Relaxed crystal structures

ReO2 (Pbcn), relaxed in r2SCAN+rVV10:
{"group": "Pbcn", "cell": {"a": 4.815, "b": 5.65, "c": 4.554}, "sites": [["Re", "4c", 0, 0.107, 0.25], ["O", "8d", 0.2597, 0.1392, 0.5903]]}

RuO2 (Pbcn), relaxed in r2SCAN+rVV10:
{"group": "Pbcn", "cell": {"a": 4.318, "b": 5.572, "c": 5.116}, "sites": [["Ru", "4c", 0, 0.144, 0.25], ["O", "8d", 0.2385, 0.1152, 0.5816]]}

CrO2 (Pbcn), relaxed in r2SCAN+rVV10:
{"group": "Pbcn", "cell": {"a": 4.254, "b": 5.353, "c": 4.861}, "sites": [["Cr", "4c", 0, 0.146, 0.25], ["O", "8d", 0.2354, 0.1173, 0.5829]]}

RhO2 (Pbcn), relaxed in r2SCAN+rVV10:
{"group": "Pbcn", "cell": {"a": 4.273, "b": 5.574, "c": 5.13}, "sites": [["Rh", "4c", 0, 0.1423, 0.25], ["O", "8d", 0.243, 0.1113, 0.578]]}

Ba2N (I4/mcm), relaxed in r2SCAN+rVV10:
{"group": "I4/mcm", "cell": {"a": 7.687, "c": 6.919}, "sites": [["Ba", "8h", 0.1693, 0.6693, 0], ["N", "4b", 0, 0.5, 0.25]]}

Ca2N (Pbcn), relaxed in r2SCAN+rVV10:
{"group": "Pbcn", "cell": {"a": 5.872, "b": 6.932, "c": 6.116}, "sites": [["N", "4c", 0, 0.1364, 0.25], ["Ca", "8d", 0.2304, 0.1226, 0.5829]]}

BaN2 (Pbcn), relaxed in r2SCAN:
{"group": "Pbcn", "cell": {"a": 4.489, "b": 7.274, "c": 7.347}, "sites": [["Ba", "4c", 0, 0.3011, 0.25], ["N", "8d", 0.1038, 0.0403, -0.0376]]}

Cs2Au (Pbcn), relaxed in r2SCAN:
{"group": "Pbcn", "cell": {"a": 8.674, "b": 10.152, "c": 8.832}, "sites": [["Au", "4c", 0, 0.1322, 0.25], ["Cs", "8d", 0.2353, 0.1255, 0.5874]]}

K2Hg (Cmcm), relaxed in r2SCAN:
{"group": "Cmcm", "cell": {"a": 8.774, "b": 14.831, "c": 5.006}, "sites": [["K", "8g", 0.2457, 0.1308, 0.25], ["Hg", "4c", 0, 0.4431, 0.25]]}

NbO2 (Pbcn), relaxed in r2SCAN+rVV10:
{"group": "Pbcn", "cell": {"a": 4.785, "b": 5.726, "c": 5.132}, "sites": [["Nb", "4c", 0, 0.1372, 0.25], ["O", "8d", 0.2345, 0.1354, 0.5896]]}

Li2H (Pbcn), relaxed in r2SCAN+rVV10:
{"group": "Pbcn", "cell": {"a": 4.947, "b": 5.792, "c": 4.897}, "sites": [["H", "4c", 0, 0.0971, 0.25], ["Li", "8d", 0.232, 0.1302, 0.5691]]}

WO2 (Pbcn), relaxed in r2SCAN+rVV10:
{"group": "Pbcn", "cell": {"a": 4.873, "b": 5.673, "c": 4.694}, "sites": [["W", "4c", 0, 0.106, 0.25], ["O", "8d", 0.2505, 0.1452, 0.5999]]}

ReO2 (Pbcn), relaxed in LDA:
{"group": "Pbcn", "cell": {"a": 4.787, "b": 5.578, "c": 4.534}, "sites": [["Re", "4c", 0, 0.1079, 0.25], ["O", "8d", 0.2588, 0.1404, 0.5914]]}

Na2H (Ibam), relaxed in r2SCAN+rVV10:
{"group": "Ibam", "cell": {"a": 6.293, "b": 8.486, "c": 5.973}, "sites": [["Na", "8j", 0.2108, 0.1075, 0], ["H", "4a", 0, 0, 0.25]]}

Cs2H (Pbcn), relaxed in r2SCAN+rVV10:
{"group": "Pbcn", "cell": {"a": 7.895, "b": 9.07, "c": 7.937}, "sites": [["H", "4c", 0, 0.1143, 0.25], ["Cs", "8d", 0.2285, 0.1372, 0.5872]]}
